Relaxed structures: Cc Cu2SnS3(010) on F-43m ZnS(110)

1 cell of Cu2SnS3(010) on 2 of ZnS(110), with [001] along [1-1-2]; the film is strained by −0.4% and −0.9% in the plane and +0.6% along its normal. The learned potential PET-MAD placed the film on the substrate, for up to three pairs of terminations. DFT then relaxed up to 6 Å on each side of the interface, with the rest of the substrate held and the rest of the film rigid, and the same atoms of each slab alone.

The interface (16 Cu, 44 S, 8 Sn and 20 Zn atoms), relaxed in r2SCAN+rVV10:
88
Lattice="3.7975 5.3705 0 -3.7975 5.3705 0 0 0 53.76" pbc="T T F"
S -0.002 4.121 6.662
S -0.002 9.491 6.662
Zn -1.902 3.067 7.227
Zn 1.896 3.068 7.227
Zn 0.002 5.366 8.602
Zn 0.002 10.737 8.602
S -1.898 6.714 8.704
S 1.9 6.714 8.704
Zn -1.898 2.696 10.61
Zn 1.9 2.696 10.61
S 0.001 4.047 10.561
S 0.001 9.418 10.561
Zn 0 0 12.481
Zn 0 5.37 12.481
S -1.899 6.713 12.481
S 1.899 6.713 12.481
Zn -1.899 2.685 14.379
Zn 1.899 2.685 14.379
S 0 4.028 14.379
S 0 9.398 14.379
Zn 0 0 16.278
Zn 0 5.37 16.278
S -1.899 6.713 16.278
S 1.899 6.713 16.278
Zn -1.899 2.685 18.177
Zn 1.899 2.685 18.177
S 0 4.028 18.177
S 0 9.398 18.177
Zn 0.005 5.37 20.076
Zn 3.789 5.372 20.073
S -1.9 6.709 20.074
S 1.897 6.714 20.069
Zn 1.895 2.721 21.934
S -0.014 4.028 21.973
Zn 1.895 8.027 21.994
S 0.006 9.399 21.966
S -1.905 6.681 23.832
Zn 0.077 5.362 23.88
Zn 3.707 5.362 23.87
S 1.892 6.751 23.896
S -0.114 4.105 25.822
Cu 1.886 8.064 25.768
S 0.102 9.486 25.811
Sn 1.9 2.748 25.895
S 1.895 6.67 27.566
Cu -0.008 0.051 27.695
Cu -0.016 5.445 27.686
S -1.921 6.684 27.805
S 0.07 4.063 29.53
Sn 1.765 8.086 29.492
Cu -1.873 8.066 29.623
S -0.135 9.543 29.592
Cu -3.766 5.379 31.502
S -2.026 6.856 31.545
Sn -0.126 5.404 31.642
S 1.976 6.753 31.6
S -0.033 9.368 33.317
Cu 1.864 2.748 33.441
Cu -1.935 2.748 33.455
S -0.032 3.996 33.579
Sn 3.671 5.408 35.255
S -1.82 6.751 35.295
Cu 0.029 5.378 35.393
S 1.769 6.857 35.351
Cu -1.867 2.694 37.271
S -0.128 4.171 37.314
Sn 1.773 2.719 37.411
S 0.077 9.438 37.369
S 1.866 6.683 39.087
Cu -0.036 0.063 39.224
Cu -0.035 5.433 39.21
S -1.931 6.681 39.349
Sn 1.772 8.094 41.025
S 0.079 4.066 41.065
S -0.13 9.542 41.12
Cu -1.87 8.063 41.162
Cu -3.768 5.369 43.073
S 1.966 6.755 43.132
S -2.02 6.852 43.074
Sn -0.123 5.385 43.175
S -0.041 9.306 44.865
S -0.009 3.97 45.1
Cu -1.945 7.95 45.099
Cu 1.876 8.038 45.081
Sn 0.048 0.458 46.332
Cu 0.03 5.819 46.346
S -1.769 6.854 47.111
S 1.844 6.866 47.052

The strained slab of Cc Cu2SnS3(010) alone (16 Cu, 24 S and 8 Sn atoms), relaxed in r2SCAN+rVV10:
48
Lattice="3.7975 5.3705 0 -3.7975 5.3705 0 0 0 34.56" pbc="T T F"
S 0.142 9.53 6.495
S -0.075 4.176 6.57
Cu -1.875 3.113 7.256
Sn 1.943 3.171 7.303
Cu -0.029 5.365 8.52
S 1.892 6.641 8.519
Cu -0.049 10.63 8.488
S -1.947 6.621 8.735
Sn 1.772 8.069 10.442
S 0.064 4.06 10.48
Cu -1.873 8.031 10.534
S -0.129 9.533 10.53
Cu -3.768 5.371 12.45
S 1.975 6.745 12.548
S -2.027 6.848 12.493
Sn -0.127 5.396 12.59
S -0.034 9.36 14.265
Cu -1.936 2.74 14.403
Cu 1.862 2.739 14.389
S -0.033 3.988 14.527
Sn 3.669 5.4 16.203
S -1.821 6.743 16.244
Cu 0.028 5.37 16.341
S 1.767 6.849 16.299
Cu -1.869 2.686 18.219
S -0.129 4.162 18.262
S 0.076 9.43 18.317
Sn 1.772 2.711 18.359
S 1.865 6.675 20.034
Cu -0.037 0.055 20.172
Cu -0.036 5.425 20.158
S -1.932 6.673 20.297
S 0.077 4.058 22.013
Sn 1.77 8.085 21.973
Cu -1.871 8.055 22.11
S -0.132 9.534 22.068
Cu -3.769 5.361 24.021
S -2.021 6.843 24.022
Sn -0.124 5.377 24.123
S 1.965 6.747 24.08
S -0.042 9.298 25.813
S -0.01 3.962 26.048
Cu -1.947 7.942 26.047
Cu 1.875 8.03 26.029
Sn 0.047 0.45 27.28
Cu 0.029 5.811 27.294
S 1.843 6.857 28
S -1.771 6.846 28.059

The interface (16 Cu, 44 S, 8 Sn and 20 Zn atoms), relaxed in r2SCAN+rVV10:
88
Lattice="3.7975 5.3705 0 -3.7975 5.3705 0 0 0 56" pbc="T T F"
S -0.002 4.121 6.676
S -0.002 9.491 6.676
Zn -1.902 3.067 7.241
Zn 1.896 3.068 7.241
Zn 0.002 5.366 8.616
Zn 0.002 10.737 8.616
S -1.898 6.714 8.717
S 1.9 6.714 8.717
Zn -1.898 2.696 10.624
Zn 1.9 2.696 10.624
S 0.001 4.047 10.575
S 0.001 9.418 10.575
Zn 0 0 12.495
Zn 0 5.37 12.495
S -1.899 6.713 12.495
S 1.899 6.713 12.495
Zn -1.899 2.685 14.393
Zn 1.899 2.685 14.393
S 0 4.028 14.393
S 0 9.398 14.393
Zn 0 0 16.292
Zn 0 5.37 16.292
S -1.899 6.713 16.292
S 1.899 6.713 16.292
Zn -1.899 2.685 18.191
Zn 1.899 2.685 18.191
S 0 4.028 18.191
S 0 9.398 18.191
Zn -0.01 0.013 20.06
Zn -0.002 5.376 20.087
S -1.904 6.721 20.09
S 1.892 6.728 20.107
Zn 1.869 2.716 21.986
S -0.027 4.039 21.984
S -0.006 9.391 21.966
Zn 1.891 8.026 22.072
Zn -0.074 0.348 23.46
Zn 0.051 5.427 23.844
S -1.895 6.749 23.882
S 1.866 6.806 24.024
Cu 1.319 2.434 25.734
S -0.199 4.01 25.709
Sn -0.066 5.452 27.598
S 1.968 6.874 27.639
S -1.958 6.964 27.707
Cu 0.035 0.454 28.27
Cu 1.846 2.757 29.658
S 0.039 4.157 29.746
S -0.172 9.564 29.721
Sn 1.766 8.133 29.759
S -1.944 6.748 31.467
Cu -0.048 0.138 31.583
Cu -0.049 5.509 31.598
S 1.854 6.756 31.722
Sn 1.759 2.798 33.398
S 0.066 9.512 33.438
Cu -1.883 2.768 33.536
S -0.143 4.247 33.494
Cu 0.018 5.455 35.414
S -1.835 6.828 35.512
S 1.758 6.931 35.456
Sn 3.659 5.48 35.554
S -0.046 4.073 37.229
Cu -1.947 2.823 37.352
Cu 1.85 2.823 37.367
S -0.045 9.441 37.491
Sn -0.14 5.484 39.167
S 1.964 6.827 39.207
Cu 0.016 0.083 39.305
S -2.042 6.932 39.263
Cu 1.917 2.769 41.183
S -0.141 9.616 41.225
S 0.064 4.143 41.281
Sn 1.76 8.165 41.323
S -1.945 6.758 42.998
Cu -0.048 0.138 43.122
Cu -0.049 5.509 43.136
S 1.854 6.756 43.26
Sn 1.786 2.793 44.949
S -0.187 4.16 44.962
S 0.042 9.577 45.024
Cu 1.809 8.136 45.059
Cu -0.071 5.771 46.429
S 1.808 6.831 46.935
S -1.821 6.964 47.089
Sn 0.008 0.097 47.252
Cu 1.234 8.286 48.36
S 0.17 9.804 49.346

The strained slab of Cc Cu2SnS3(010) alone (16 Cu, 24 S and 8 Sn atoms), relaxed in r2SCAN+rVV10:
48
Lattice="3.7975 5.3705 0 -3.7975 5.3705 0 0 0 38.4" pbc="T T F"
S 0.153 4.405 7.2
Cu 1.216 2.907 8.218
Sn 0.004 5.43 9.302
S 1.974 6.942 9.473
S -1.986 6.81 9.623
Cu -0.061 0.393 10.148
Cu 1.776 2.737 11.502
S 0.027 4.205 11.534
Sn 1.767 8.164 11.606
S -0.221 9.517 11.597
S -1.963 6.737 13.316
Cu -0.06 0.141 13.415
Cu -0.06 5.512 13.43
S 1.842 6.759 13.554
Sn 1.747 2.801 15.23
S -0.155 4.25 15.326
S 0.054 9.515 15.27
Cu -1.894 2.771 15.368
Cu 0.007 5.458 17.246
S -1.846 6.831 17.344
S 1.747 6.934 17.288
Sn 3.647 5.483 17.386
S -0.057 4.076 19.061
Cu -1.958 2.826 19.185
Cu 1.838 2.826 19.199
S -0.057 9.445 19.323
Sn -0.151 5.487 20.999
S 1.953 6.83 21.039
Cu 0.005 0.086 21.137
S -2.053 6.935 21.095
Cu 1.906 2.772 23.015
S 0.053 4.146 23.113
S -0.152 9.62 23.058
Sn 1.749 8.168 23.155
S -1.956 6.762 24.83
Cu -0.06 0.141 24.954
Cu -0.06 5.512 24.968
S 1.842 6.759 25.093
Sn 1.775 2.796 26.781
S -0.199 4.163 26.794
Cu 1.798 8.139 26.892
S 0.031 9.581 26.857
Cu -0.082 5.775 28.261
S 1.797 6.834 28.767
S -1.832 6.967 28.921
Sn -0.004 0.1 29.084
Cu 1.222 8.289 30.192
S 0.159 9.807 31.178
